Relaxed surfaces of Ge3N4 (P31c)

Miller indices refer to the conventional cell with roughly a = 8.2 Å, c = 5.9 Å. A slab's termination, or an adsorbate's site, needn't be the most stable one. Unless it was free, the lattice is the bulk crystal's, which may come from another functional.

A (21-30) slab (48 Ge and 64 N atoms), relaxed in r2SCAN+rVV10 with the first 47 atoms held:
112
Lattice="5.9289 0 0 0 21.6923 0 0 0 24.235" pbc="T T F"
Ge 4.168 16.401 10.046
N 4.316 10.478 10.235
Ge 0.002 1.394 10.423
Ge 4.168 8.671 10.532
Ge 1.204 14.063 10.496
Ge 2.966 0.247 10.644
N 4.316 5.271 10.676
N 3.336 20.143 10.741
Ge 1.204 7.475 10.762
Ge 0.002 11.199 10.766
N 2.704 13.032 10.766
N 5.669 13.022 10.796
Ge 0.002 4.451 11.035
Ge 1.204 17.198 10.966
N 1.352 5.688 11.156
N 4.316 1.295 11.314
N 1.352 0.67 11.434
N 2.704 8.225 11.519
N 5.669 8.256 11.513
Ge 4.168 13.664 11.646
N 1.197 15.495 11.636
N 4.161 15.495 11.636
Ge 2.966 5.215 11.918
N 1.352 18.433 12.317
Ge 2.966 19.329 12.346
N 0.372 10.846 12.531
N 2.704 3.534 12.622
N 5.669 3.513 12.598
Ge 4.168 2.456 12.729
N 4.316 18.225 12.918
Ge 0.002 9.142 13.107
Ge 1.204 0.118 13.179
Ge 4.168 16.419 13.216
Ge 2.966 7.995 13.328
N 3.336 6.198 13.425
N 4.316 13.019 13.359
Ge 1.204 15.223 13.446
Ge 0.002 18.946 13.45
N 2.704 20.78 13.45
N 5.669 20.769 13.48
Ge 1.204 3.253 13.65
Ge 0.002 12.198 13.718
N 1.352 13.435 13.84
N 4.316 9.042 13.998
N 1.352 8.418 14.118
N 2.704 15.973 14.203
N 5.669 16.003 14.197
N 1.22 2.819 6.922
N 0.468 17.094 6.944
N 5.717 9.579 6.983
N 2.63 9.622 7.057
Ge 2.715 3.443 7.508
Ge 4.16 0.564 7.583
N 4.243 2.601 7.598
Ge 4.181 9.075 7.573
N 4.355 19.341 7.913
Ge 5.847 3.35 8.023
N 2.774 5.252 7.997
N 3.539 12.317 8.027
N 5.652 5.253 8.051
Ge 1.178 9.483 8.093
Ge 0.246 15.814 8.136
Ge 5.882 18.439 8.058
Ge 1.242 6.142 8.216
Ge 3.184 13.993 8.324
N 1.405 19.577 8.408
Ge 1.182 21.312 8.461
N 4.407 15.275 8.593
N 2.681 0.527 8.843
N 1.467 14.615 8.751
N 5.618 0.455 8.86
Ge 4.2 5.973 8.96
N 1.206 7.735 8.965
N 4.162 7.768 8.96
Ge 3.103 19.144 9.163
N 1.328 10.653 9.581
Ge 2.948 11.553 9.577
N 5.806 17.223 9.691
N 0.34 3.111 9.825
N 2.747 17.506 9.972
N 1.223 1.563 14.325
N 4.194 1.574 14.309
Ge 4.138 21.46 14.318
Ge 2.976 13.079 14.687
N 1.297 4.558 14.908
Ge 2.918 5.357 14.982
N 2.774 11.304 15.316
N 5.726 11.267 15.312
N 0.297 18.634 15.274
Ge 4.22 10.197 15.486
N 4.157 4.222 15.561
Ge 1.232 7.742 15.95
Ge 5.881 16.844 15.868
Ge 4.181 2.421 15.968
Ge 1.303 10.576 15.991
Ge 5.847 4.606 16.074
Ge 2.905 15.801 16.081
Ge 0.056 20.239 16.079
N 4.324 20.952 16.062
Ge 1.234 1.509 16.205
N 2.763 6.731 16.187
N 3.193 13.996 16.243
N 5.789 6.511 16.439
Ge 4.302 7.539 16.615
N 1.28 21.379 16.647
N 5.869 2.744 16.711
N 4.332 16.66 16.78
N 1.38 16.382 16.866
N 2.884 1.703 16.978
N 1.282 9.166 17.042
N 4.323 9.238 17.012
Ge 3.11 21.481 17.526

A (30-31) slab (60 Ge and 80 N atoms), relaxed in r2SCAN+rVV10 with the first 49 atoms held:
140
Lattice="8.1989 0 0 4.0995 19.1515 0 0 0 24.7663" pbc="T T F"
N 5.324 8.372 10.542
N 2.807 9.809 10.591
Ge 9.621 6.854 10.704
N 6.711 16.163 10.667
N 6.88 3.347 10.787
N 4.099 3.976 10.916
N 1.225 5.031 10.917
Ge 6.808 1.559 11.218
N 4.099 17.51 11.222
N 5.875 11.243 11.346
N 9.299 17.536 11.575
N 2.78 12.568 11.676
Ge 1.726 1.344 11.758
Ge 7.863 4.538 11.751
Ge 3.764 14.096 11.796
Ge 5.826 17.291 11.79
N 6.711 18.904 11.795
N 6.907 6.106 11.871
Ge 5.521 9.548 11.953
N 8.199 13.113 12.015
N 5.199 1.373 12.083
N 8.199 1.112 12.321
N 1.775 7.666 12.311
Ge 2.433 9.391 12.345
Ge 10.908 17.075 12.33
Ge 4.344 2.971 12.435
Ge 8.443 18.937 12.42
Ge 6.533 12.517 12.509
N 5.324 13.879 12.741
N 11.006 15.315 12.789
N 2.611 2.517 12.865
Ge 9.621 12.36 12.902
N 6.88 8.853 12.985
N 4.099 9.482 13.114
N 9.424 10.537 13.115
N 8.199 3.865 13.42
Ge 6.808 7.066 13.416
N 5.875 16.75 13.544
N 5.199 3.891 13.773
Ge 7.863 10.045 13.95
N 10.979 18.074 13.874
Ge 7.863 0.451 13.995
Ge 1.726 3.645 13.988
N 2.611 5.259 13.993
Ge 1.726 6.85 13.956
N 6.907 11.612 14.07
Ge 5.521 15.054 14.151
N 8.199 18.619 14.213
N 5.199 6.88 14.281
N 5.877 0.369 6.906
N 9.416 6.363 7.047
Ge 3.776 12.827 7.15
N 6.786 7.817 7.207
N 2.954 1.271 7.405
N 10.859 14.145 7.47
N 8.283 2.288 7.644
Ge 5.221 6.665 7.553
Ge 3.783 2.748 7.743
N 9.395 9.368 7.676
Ge 8.571 7.738 7.836
Ge 5.946 9.269 7.802
Ge 2.673 5.974 7.936
N 4.325 8.573 7.889
N 5.627 15.843 7.924
Ge 9.604 18.161 7.926
Ge 6.687 1.571 8.016
N 5.463 2.962 8.288
Ge 6.347 17.387 8.294
Ge 1.438 1.392 8.417
N 2.878 4.21 8.401
N 6.734 10.751 8.417
Ge 8.565 10.626 8.479
N 10.84 17.038 8.695
N 8.122 17.537 8.688
N 5.27 18.727 8.758
N 4.093 11.899 8.929
Ge 10.899 15.174 8.908
N 5.849 5.825 9.133
N 9.283 11.959 9.431
Ge 5.768 15.003 9.504
N 2.852 6.916 9.58
Ge 3.713 8.507 9.603
Ge 5.771 11.827 9.585
N 6.68 13.408 9.61
Ge 11.922 18.212 9.58
N 6.808 0.59 9.675
Ge 5.534 4.121 9.745
N 8.226 7.583 9.736
N 9.318 14.971 9.907
N 1.764 2.155 10.126
Ge 2.767 11.574 10.113
N 4.068 14.754 10.135
Ge 2.42 3.873 10.17
Ge 8.419 13.415 10.198
Ge 6.578 7.021 10.304
Ge 8.466 16.544 10.258
Ge 6.828 3.379 14.51
Ge 10.596 14.892 14.519
Ge 4.366 5.287 14.607
N 8.188 6.674 14.559
Ge 4.248 8.411 14.596
N 9.995 13.139 14.585
Ge 6.508 18.038 14.703
N 1.217 0.226 14.96
N 6.853 1.618 14.983
N 2.55 8.05 15.062
N 6.888 14.46 15.121
Ge 9.646 17.879 15.075
N 4.104 14.986 15.323
N 9.446 16.05 15.304
Ge 6.973 12.693 15.526
N 1.719 3.066 15.737
N 8.184 9.643 15.739
N 5.203 9.345 15.925
N 6.817 4.455 16.008
Ge 7.871 15.627 16.115
N 2.679 10.723 16.231
Ge 7.841 5.982 16.309
Ge 4.432 10.883 16.275
Ge 10.171 12.396 16.324
Ge 6.837 8.643 16.421
N 7.063 17.261 16.385
Ge 1.386 1.357 16.487
N 4.049 4.901 16.456
N 5.436 12.387 16.53
Ge 2.247 4.57 16.625
Ge 9.915 8.907 16.59
Ge 4.259 13.811 16.662
N 9.734 18.696 16.743
Ge 6.612 1.201 16.836
N 8.379 13.053 16.847
Ge 5.418 3.881 17.012
N 9.436 5.852 17.142
Ge 7.952 18.812 17.083
N 6.707 7.113 17.171
N 8.489 14.193 17.339
N 2.907 1.036 17.437
N 2.861 13.362 17.546
N 8.208 1.213 17.629
N 5.379 2.279 17.653

A (2-1-11) slab (48 Ge and 64 N atoms), relaxed in r2SCAN+rVV10 with the first 44 atoms held:
112
Lattice="10.118 0 0 0.1522 10.1169 0 0 0 27.444" pbc="T T F"
N 0.538 0.508 11.151
Ge 3.053 5.533 11.246
Ge 3.043 8.687 11.154
Ge 1.316 2.151 11.256
N 7.175 3.904 11.29
N 3.99 7.116 11.313
N 0.098 3.52 11.38
N 4.176 4.113 11.518
Ge 5.447 0.269 12.008
Ge 5.645 7.231 12.064
N 9.179 8.596 12.511
N 1.835 5.678 12.613
N 2.107 8.72 12.735
Ge 0.54 9.679 12.725
N 2.253 2.241 12.837
Ge 0.351 4.623 12.84
Ge 3.908 2.994 12.942
Ge 7.315 4.68 12.932
N 8.912 5.593 12.999
N 5.749 8.826 12.976
N 5.259 1.757 13.066
N 5.913 5.824 13.204
Ge 2.088 7.154 13.694
Ge 9.052 7.246 13.75
N 0.2 0.643 14.197
N 7.442 3.461 14.299
Ge 1.305 2.106 14.411
N 0.37 3.687 14.421
Ge 6.364 1.993 14.526
N 4.012 3.93 14.523
Ge 4.79 5.573 14.628
Ge 6.527 8.955 14.618
N 7.312 0.421 14.685
N 0.531 7.327 14.662
N 3.573 6.943 14.752
N 7.65 7.535 14.89
Ge 8.967 0.537 15.436
Ge 8.921 3.692 15.38
N 2.383 1.901 15.883
N 5.31 9.1 15.985
N 5.429 2.026 16.107
Ge 3.862 2.985 16.097
N 5.727 5.663 16.209
Ge 3.825 8.045 16.212
N 3.625 3.883 7.352
N 0.68 6.796 7.474
N 7.083 0.443 7.719
N 3.838 7.104 7.743
N 0.519 0.527 7.977
N 0.523 3.665 7.988
N 6.7 7.697 8.043
Ge 4.948 8.496 8.037
Ge 4.249 5.342 8.129
Ge 10.014 5.39 8.108
Ge 7.942 9.036 8.145
N 4.182 10.04 8.076
Ge 9.83 2.037 8.204
Ge 2.316 3.645 8.534
Ge 2.106 7.081 8.524
N 5.697 5.176 9.2
N 8.621 5.346 9.221
N 8.431 2.393 9.261
Ge 7.061 6.363 9.337
Ge 6.988 1.246 9.362
Ge 3.904 1.084 9.462
N 2.529 5.404 9.462
N 9.095 8.712 9.514
Ge 0.572 9.686 9.515
N 5.421 2.151 9.623
N 2.439 2.254 9.735
N 1.916 8.445 9.715
Ge 8.705 3.816 10.342
Ge 5.575 3.778 10.397
N 6.968 0.212 10.934
N 7.047 7.265 10.922
N 3.937 0.052 10.999
Ge 8.096 8.775 11.072
Ge 7.393 6.391 16.29
Ge 0.678 8.085 16.323
N 2.264 9.044 16.339
N 9.124 2.138 16.363
N 8.752 5.161 16.462
N 9.391 9.236 16.606
Ge 5.405 0.447 17.009
Ge 2.246 0.564 17.139
N 3.638 4.139 17.475
N 0.784 6.892 17.702
Ge 4.729 5.569 17.775
N 3.832 7.17 17.826
Ge 9.912 5.375 17.944
N 7.445 7.274 17.929
N 6.86 0.2 18.007
N 3.88 0.622 18.032
Ge 8.206 8.945 18.021
Ge 9.891 2.342 18.066
N 0.809 3.847 18.053
N 0.96 0.966 18.381
Ge 2.438 4.084 18.915
Ge 2.257 7.147 18.886
N 5.781 5.112 19.247
Ge 7.372 5.895 19.184
Ge 7.447 1.236 19.407
Ge 0.574 9.672 19.406
Ge 4.26 1.596 19.476
N 8.732 2.465 19.453
N 8.974 5.284 19.555
N 8.88 9.636 19.636
N 2.543 5.635 19.816
N 1.93 8.674 19.788
N 5.888 1.9 20.143
N 3.398 3.005 20.11
Ge 5.177 3.84 20.78
